Relaxed structures from a DFT study of interstitial O at the (112)[1-10] symmetric tilt grain boundary in θ-CuAl2

They can include metastable forms and reference structures, such as a clean host or a free molecule. Learned potentials proposed many of the starting structures, and made any amorphous part.

A slab (92 Al, 46 Cu and 1 O atoms), relaxed in r2SCAN with the first 26 atoms held:
139
Lattice="8.4873 4.8752 0 0 9.7504 0 0 0 36.73" pbc="T T F"
Al 4.653 9.861 16.33
Cu 5.326 12.283 16.344
Cu 1.134 2.365 16.442
Cu 1.128 7.278 16.404
Cu 5.34 7.372 16.353
Al 7.498 8.501 16.944
Al 7.402 13.268 17.236
Al 3.289 3.054 17.622
Al 3.202 7.982 17.62
Al 0.022 5.878 18.091
Al 8.321 5.877 18.073
Cu 2.542 5.522 18.235
Cu 2.274 10.495 18.33
Al 5.314 6.227 18.544
Cu 5.461 8.673 18.502
Al 5.428 11.358 18.605
Al 1.071 3.484 19.176
Al 1.094 8.432 19.334
Cu 7.394 7.242 19.864
Cu 7.496 12.094 19.878
Cu 3.29 2.313 19.969
Cu 3.291 7.186 19.957
Al 6.75 4.679 20.083
Al 3.899 9.619 20.14
Al 6.899 9.654 20.135
Al 3.986 4.658 20.159
Al 3.236 8.296 6.535
Al 3.229 3.463 6.98
O 7.07 4.81 7.098
Cu 3.24 6.023 7.162
Al 7.59 6.461 7.403
Al 7.321 11.059 7.506
Al 5.304 4.949 7.617
Al 1.151 4.945 7.66
Cu 1.179 7.408 7.782
Cu 5.293 7.446 7.848
Cu 1.181 2.526 7.934
Al 4.678 9.895 8.005
Al 1.899 9.963 8.023
Cu 5.235 12.225 7.973
Al 7.522 13.449 8.499
Al 7.382 8.704 8.675
Al 3.218 7.391 9.349
Al 3.211 2.399 9.501
Cu 1.085 3.774 10.013
Cu 5.342 3.816 9.972
Al 0.346 6.21 10.009
Al 6.06 6.239 10.044
Cu 1.047 8.618 9.967
Al 0.296 1.341 10.055
Cu 5.322 8.614 10.086
Al 6.096 11.098 10.089
Al 3.201 5.051 10.687
Al 3.184 9.812 10.728
Al 7.437 13.46 11.402
Al 7.435 8.563 11.475
Al 1.827 2.5 12.095
Cu 1.07 4.947 12.097
Cu 5.312 4.947 12.126
Al 1.838 7.39 12.071
Al 4.542 7.391 12.13
Cu 1.061 9.809 12.098
Al 4.56 12.29 12.107
Cu 5.318 9.847 12.156
Al 7.436 6.207 12.743
Al 7.438 11.111 12.757
Al 3.196 4.883 13.522
Al 3.183 9.724 13.523
Cu 1.064 1.264 14.18
Al 0.256 3.644 14.151
Al 6.098 3.701 14.208
Cu 1.061 6.141 14.173
Cu 5.325 6.167 14.214
Al 0.271 8.521 14.157
Al 6.086 8.587 14.231
Cu 5.305 11.039 14.232
Al 3.183 2.526 14.851
Al 3.194 7.4 14.861
Al 7.443 5.952 15.541
Al 7.451 10.95 15.556
Al 1.784 4.774 16.07
Al 1.809 9.679 16.088
Al 4.604 4.947 16.247
Al 1.143 1.103 20.707
Al 1.186 5.894 20.692
Al 5.377 7.288 21.395
Al 5.403 12.125 21.386
Cu 7.509 6.038 22.043
Al 2.465 3.541 22.135
Cu 3.276 6.015 22.137
Al 2.488 8.415 22.136
Al 8.302 8.424 22.088
Cu 7.551 10.93 22.09
Al 8.312 13.327 22.069
Cu 3.271 10.902 22.158
Al 5.395 4.734 22.74
Al 5.397 9.606 22.74
Al 1.135 1.229 23.54
Al 1.154 6.107 23.551
Cu 7.524 4.834 24.134
Cu 7.527 9.706 24.149
Cu 3.245 4.81 24.216
Al 6.74 7.262 24.151
Cu 3.244 9.689 24.221
Al 6.743 12.14 24.151
Al 4.004 2.393 24.256
Al 4.001 7.266 24.251
Al 1.146 3.569 24.908
Al 1.147 8.448 24.907
Al 5.361 4.918 25.488
Al 5.359 9.792 25.486
Al 8.349 6.105 26.234
Cu 7.502 8.46 26.218
Al 8.347 10.979 26.244
Cu 7.505 13.339 26.212
Cu 3.23 3.637 26.359
Al 2.528 6.093 26.351
Cu 3.233 8.512 26.36
Al 2.532 10.967 26.355
Al 5.309 7.291 26.99
Al 5.31 12.172 26.991
Al 1.042 3.644 27.781
Al 6.48 5.003 27.85
Al 1.041 8.514 27.778
Al 6.467 9.876 27.849
Cu 7.357 7.358 28.541
Cu 7.357 12.225 28.538
Cu 3.259 2.387 28.594
Al 3.438 4.827 28.608
Cu 3.26 7.262 28.593
Al 3.429 9.7 28.619
Al 1.004 1.217 28.949
Al 1.01 6.093 28.957
Cu 5.365 3.725 29.608
Cu 5.362 8.6 29.613
Al 5.343 6.229 29.934
Al 5.336 11.105 29.936
Al 7.642 4.58 30.192
Al 7.634 9.478 30.193

A slab (92 Al, 46 Cu and 1 O atoms), relaxed in r2SCAN with the first 26 atoms held:
139
Lattice="8.4873 4.8752 0 0 9.7504 0 0 0 36.73" pbc="T T F"
Al 4.653 9.861 16.33
Cu 5.326 12.283 16.344
Cu 1.134 2.365 16.442
Cu 1.128 7.278 16.404
Cu 5.34 7.372 16.353
Al 7.498 8.501 16.944
Al 7.402 13.268 17.236
Al 3.289 3.054 17.622
Al 3.202 7.982 17.62
Al 0.022 5.878 18.091
Al 8.321 5.877 18.073
Cu 2.542 5.522 18.235
Cu 2.274 10.495 18.33
Al 5.314 6.227 18.544
Cu 5.461 8.673 18.502
Al 5.428 11.358 18.605
Al 1.071 3.484 19.176
Al 1.094 8.432 19.334
Cu 7.394 7.242 19.864
Cu 7.496 12.094 19.878
Cu 3.29 2.313 19.969
Cu 3.291 7.186 19.957
Al 6.75 4.679 20.083
Al 3.899 9.619 20.14
Al 6.899 9.654 20.135
Al 3.986 4.658 20.159
Al 3.207 8.316 6.542
Al 3.202 3.482 6.973
Cu 3.2 6.043 7.179
Al 7.557 6.231 7.54
Al 7.325 11.102 7.541
Al 1.13 4.963 7.66
Al 5.26 4.969 7.688
Cu 1.134 7.436 7.792
Cu 5.271 7.444 7.804
Cu 1.139 2.539 7.916
Cu 5.265 12.295 7.93
Al 1.752 9.946 7.953
Al 4.644 9.949 7.975
Al 7.392 8.648 8.604
Al 7.492 13.521 8.595
Al 3.206 7.395 9.348
Al 3.205 2.401 9.468
Cu 1.094 3.789 10.002
Cu 5.312 3.796 10.023
Al 0.334 6.221 10.023
Al 6.065 6.237 10.044
Cu 1.07 8.616 10.008
Cu 5.327 8.627 10.041
Al 0.316 1.347 10.06
Al 6.085 11.11 10.08
Al 3.202 5.058 10.68
Al 3.196 9.833 10.709
Al 7.442 8.578 11.437
Al 7.438 13.455 11.434
Al 1.838 2.514 12.094
Cu 1.076 4.947 12.101
Cu 5.317 4.962 12.13
Al 1.844 7.389 12.086
Al 4.543 7.405 12.113
Cu 1.067 9.821 12.103
Cu 5.324 9.842 12.146
Al 4.558 12.285 12.119
Al 7.441 6.226 12.747
Al 7.441 11.101 12.753
Al 3.196 4.881 13.524
Al 3.193 9.726 13.518
Al 0.257 3.644 14.148
Cu 1.069 1.268 14.179
Al 6.099 3.705 14.209
Cu 1.06 6.145 14.175
Cu 5.325 6.171 14.214
Al 0.272 8.527 14.163
Al 6.088 8.587 14.226
Cu 5.315 11.037 14.23
Al 3.189 2.526 14.853
Al 3.193 7.404 14.863
Al 7.444 5.95 15.541
Al 7.453 10.949 15.559
Al 1.782 4.773 16.068
Al 1.816 9.681 16.084
Al 4.601 4.946 16.243
Al 1.138 1.102 20.709
Al 1.182 5.893 20.692
Al 5.377 7.282 21.384
Al 5.399 12.137 21.377
Al 2.477 3.543 22.126
Cu 3.275 6.011 22.122
Cu 7.503 6.03 22.068
Al 2.484 8.413 22.131
Al 8.307 8.424 22.072
Cu 7.54 10.945 22.091
Al 8.305 13.333 22.088
Cu 3.269 10.906 22.153
Al 5.392 9.604 22.734
Al 5.4 4.731 22.791
Al 1.131 1.199 23.538
Al 1.168 6.106 23.538
Al 6.711 7.254 24.142
Cu 7.521 9.716 24.118
Al 4.043 2.39 24.245
Cu 3.286 4.81 24.208
Cu 7.522 4.816 24.186
Al 4.007 7.258 24.218
Cu 3.249 9.689 24.204
Al 6.767 12.149 24.209
Al 1.165 3.563 24.777
Al 1.141 8.444 24.892
Al 5.364 9.764 25.509
Al 5.409 4.885 25.636
Cu 7.498 8.456 26.145
Al 8.358 10.972 26.2
Al 2.572 6.047 26.32
Al 8.244 6.102 26.283
Cu 3.245 8.487 26.306
Al 2.527 10.978 26.303
Cu 7.528 13.388 26.335
Cu 3.303 3.606 26.356
Al 5.412 7.269 26.924
Al 5.372 12.096 26.955
Al 1.069 3.664 27.456
Al 1.184 8.419 27.768
Al 6.62 9.799 27.894
Cu 3.333 7.216 28.515
Al 3.637 9.699 28.459
Cu 7.444 12.047 28.478
Al 3.394 4.77 28.605
Al 7.434 4.796 28.594
Cu 7.531 7.411 28.648
Al 1.198 1.203 28.777
Cu 3.361 2.353 28.819
Al 1.058 6.003 28.902
Cu 5.448 3.659 29.278
Cu 5.388 8.455 29.45
Al 5.416 6.13 29.551
Al 5.457 11.1 29.993
Al 1.421 3.551 30.114
Al 7.581 9.465 30.422
O 6.314 10.28 31.276

A slab (92 Al and 46 Cu atoms), relaxed in r2SCAN with the first 26 atoms held:
138
Lattice="8.4873 4.8752 0 0 9.7504 0 0 0 36.73" pbc="T T F"
Al 4.653 9.861 16.33
Cu 5.326 12.283 16.344
Cu 1.134 2.365 16.442
Cu 1.128 7.278 16.404
Cu 5.34 7.372 16.353
Al 7.498 8.501 16.944
Al 7.402 13.268 17.236
Al 3.289 3.054 17.622
Al 3.202 7.982 17.62
Al 0.022 5.878 18.091
Al 8.321 5.877 18.073
Cu 2.542 5.522 18.235
Cu 2.274 10.495 18.33
Al 5.314 6.227 18.544
Cu 5.461 8.673 18.502
Al 5.428 11.358 18.605
Al 1.071 3.484 19.176
Al 1.094 8.432 19.334
Cu 7.394 7.242 19.864
Cu 7.496 12.094 19.878
Cu 3.29 2.313 19.969
Cu 3.291 7.186 19.957
Al 6.75 4.679 20.083
Al 3.899 9.619 20.14
Al 6.899 9.654 20.135
Al 3.986 4.658 20.159
Al 3.207 8.314 6.542
Al 3.202 3.48 6.972
Cu 3.2 6.042 7.177
Al 7.556 6.23 7.54
Al 7.325 11.1 7.542
Al 1.131 4.961 7.661
Al 5.26 4.968 7.689
Cu 1.134 7.434 7.793
Cu 5.271 7.442 7.804
Cu 1.139 2.538 7.917
Cu 5.265 12.293 7.93
Al 1.751 9.944 7.953
Al 4.644 9.948 7.975
Al 7.392 8.646 8.603
Al 7.492 13.519 8.595
Al 3.206 7.391 9.349
Al 3.205 2.4 9.468
Cu 1.093 3.788 10.004
Cu 5.312 3.795 10.023
Al 0.334 6.22 10.023
Al 6.064 6.236 10.044
Cu 1.07 8.614 10.008
Cu 5.327 8.625 10.041
Al 0.317 1.346 10.061
Al 6.085 11.109 10.081
Al 3.201 5.056 10.682
Al 3.196 9.831 10.708
Al 7.441 8.576 11.438
Al 7.439 13.454 11.433
Al 1.838 2.513 12.095
Cu 1.075 4.946 12.102
Cu 5.318 4.961 12.13
Al 1.843 7.388 12.088
Al 4.543 7.403 12.113
Cu 1.067 9.82 12.103
Cu 5.323 9.841 12.146
Al 4.559 12.284 12.119
Al 7.441 6.225 12.747
Al 7.441 11.101 12.753
Al 3.196 4.882 13.524
Al 3.193 9.726 13.519
Cu 1.068 1.267 14.18
Al 0.258 3.644 14.15
Al 6.099 3.705 14.209
Cu 1.058 6.145 14.175
Cu 5.325 6.171 14.215
Al 0.271 8.526 14.163
Al 6.087 8.586 14.226
Cu 5.315 11.037 14.23
Al 3.189 2.527 14.853
Al 3.192 7.403 14.862
Al 7.444 5.948 15.542
Al 7.452 10.95 15.56
Al 1.783 4.774 16.068
Al 1.815 9.68 16.085
Al 4.6 4.946 16.244
Al 1.138 1.103 20.71
Al 1.183 5.895 20.693
Al 5.377 7.28 21.389
Al 5.399 12.139 21.381
Al 2.482 3.544 22.131
Cu 3.275 6.01 22.125
Cu 7.504 6.029 22.071
Al 2.484 8.413 22.133
Al 8.31 8.424 22.074
Cu 3.27 10.905 22.149
Cu 7.541 10.945 22.089
Al 8.304 13.332 22.093
Al 5.392 9.61 22.73
Al 5.403 4.734 22.797
Al 1.134 1.194 23.538
Al 1.167 6.113 23.542
Al 6.709 7.251 24.145
Cu 7.524 9.718 24.113
Al 4.048 2.392 24.239
Cu 3.292 4.816 24.216
Cu 7.526 4.815 24.197
Al 4.003 7.262 24.224
Cu 3.249 9.689 24.204
Al 6.767 12.15 24.215
Al 1.172 3.565 24.773
Al 1.14 8.442 24.916
Al 5.362 9.793 25.501
Al 5.418 4.891 25.647
Cu 7.506 8.46 26.134
Al 8.357 10.974 26.213
Al 2.583 6.061 26.33
Al 8.257 6.104 26.283
Cu 3.249 8.496 26.315
Al 2.532 10.984 26.299
Cu 3.315 3.616 26.357
Cu 7.522 13.377 26.36
Al 5.414 7.281 26.947
Al 5.378 12.114 27.009
Al 1.075 3.688 27.454
Al 1.178 8.429 27.794
Al 6.582 9.79 27.868
Cu 3.352 7.236 28.536
Al 3.634 9.693 28.468
Al 3.425 4.794 28.625
Al 7.401 4.819 28.581
Cu 7.521 7.426 28.584
Cu 7.451 12.031 28.556
Cu 3.348 2.377 28.735
Al 1.188 1.215 28.782
Al 1.087 6.012 28.918
Cu 5.449 3.682 29.376
Al 5.43 6.202 29.607
Cu 5.423 8.562 29.62
Al 5.421 11.078 29.932
Al 1.414 3.555 30.102
Al 7.564 9.542 30.347

A slab (92 Al, 46 Cu and 1 O atoms), relaxed in r2SCAN with the first 26 atoms held:
139
Lattice="8.4873 4.8752 0 0 9.7504 0 0 0 36.73" pbc="T T F"
Al 4.653 9.861 16.33
Cu 5.326 12.283 16.344
Cu 1.134 2.365 16.442
Cu 1.128 7.278 16.404
Cu 5.34 7.372 16.353
Al 7.498 8.501 16.944
Al 7.402 13.268 17.236
Al 3.289 3.054 17.622
Al 3.202 7.982 17.62
Al 0.022 5.878 18.091
Al 8.321 5.877 18.073
Cu 2.542 5.522 18.235
Cu 2.274 10.495 18.33
Al 5.314 6.227 18.544
Cu 5.461 8.673 18.502
Al 5.428 11.358 18.605
Al 1.071 3.484 19.176
Al 1.094 8.432 19.334
Cu 7.394 7.242 19.864
Cu 7.496 12.094 19.878
Cu 3.29 2.313 19.969
Cu 3.291 7.186 19.957
Al 6.75 4.679 20.083
Al 3.899 9.619 20.14
Al 6.899 9.654 20.135
Al 3.986 4.658 20.159
Al 3.206 8.313 6.544
Al 3.201 3.48 6.976
Cu 3.199 6.041 7.179
Al 7.556 6.229 7.544
Al 7.324 11.1 7.539
Al 1.129 4.961 7.66
Al 5.26 4.967 7.692
Cu 1.134 7.434 7.793
Cu 5.271 7.441 7.806
Cu 1.138 2.537 7.92
Cu 5.265 12.293 7.932
Al 1.751 9.944 7.956
Al 4.643 9.947 7.977
Al 7.391 8.647 8.604
Al 7.492 13.517 8.596
Al 3.204 7.392 9.35
Al 3.205 2.399 9.471
Cu 1.094 3.788 10.005
Cu 5.313 3.794 10.026
Al 0.334 6.22 10.023
Al 6.064 6.237 10.046
Cu 1.069 8.614 10.01
Cu 5.325 8.625 10.042
Al 0.316 1.347 10.063
Al 6.085 11.107 10.082
Al 3.201 5.055 10.682
Al 3.195 9.831 10.71
Al 7.441 8.578 11.436
Al 7.439 13.452 11.436
Al 1.838 2.513 12.097
Cu 1.074 4.946 12.103
Cu 5.318 4.96 12.131
Al 1.841 7.388 12.089
Al 4.541 7.403 12.114
Cu 1.066 9.821 12.105
Cu 5.322 9.84 12.147
Al 4.559 12.283 12.121
Al 7.44 6.227 12.747
Al 7.44 11.099 12.753
Al 3.196 4.884 13.523
Al 3.192 9.727 13.519
Cu 1.066 1.268 14.182
Al 0.255 3.645 14.151
Al 6.098 3.705 14.212
Cu 1.058 6.145 14.176
Cu 5.324 6.172 14.213
Al 0.271 8.527 14.163
Al 6.086 8.586 14.227
Cu 5.315 11.037 14.23
Al 3.188 2.527 14.85
Al 3.192 7.405 14.861
Al 7.442 5.953 15.543
Al 7.45 10.95 15.56
Al 1.781 4.774 16.07
Al 1.815 9.68 16.086
Al 4.597 4.948 16.241
Al 1.143 1.102 20.706
Al 1.184 5.899 20.696
Al 5.377 7.287 21.393
Al 5.398 12.123 21.386
Cu 7.514 6.037 22.047
Al 2.47 3.539 22.136
Cu 3.28 6.01 22.127
Al 2.489 8.41 22.139
Al 8.303 8.427 22.083
Cu 7.537 10.935 22.095
Al 8.315 13.325 22.074
Cu 3.268 10.899 22.16
Al 5.402 4.735 22.728
Al 5.387 9.603 22.744
Al 1.137 1.223 23.541
Al 1.158 6.107 23.53
Cu 7.529 4.823 24.145
Al 6.73 7.26 24.136
Cu 7.529 9.717 24.139
Al 4.01 2.391 24.248
Cu 3.247 4.814 24.214
Al 4.003 7.263 24.243
Cu 3.239 9.683 24.23
Al 6.753 12.147 24.188
Al 1.16 3.575 24.879
Al 1.145 8.428 24.899
Al 5.364 4.925 25.449
Al 5.354 9.77 25.499
Al 8.348 6.115 26.222
Cu 7.509 8.462 26.17
Al 2.514 10.981 26.316
Al 8.362 10.985 26.251
Cu 7.568 13.362 26.278
Cu 3.258 3.639 26.365
Al 2.564 6.074 26.374
Cu 3.18 8.484 26.369
Al 5.319 7.323 26.974
Al 5.361 12.143 26.956
Al 1.046 3.831 27.712
Al 6.41 5.043 27.789
Al 1.095 8.46 27.934
Al 6.552 9.822 27.871
Al 3.786 9.728 28.388
Cu 7.424 7.383 28.481
Cu 7.387 12.104 28.491
Cu 3.37 2.393 28.565
Al 3.52 4.847 28.637
Cu 3.334 7.282 28.63
Al 1.151 1.449 28.789
Al 1.102 6.095 29.104
O 0.821 9.588 29.454
Cu 5.414 3.669 29.569
Cu 5.465 8.573 29.677
Al 5.524 6.204 29.974
Al 5.447 11.066 29.981
Al 7.65 14.107 30.062
Al 7.754 9.423 30.206
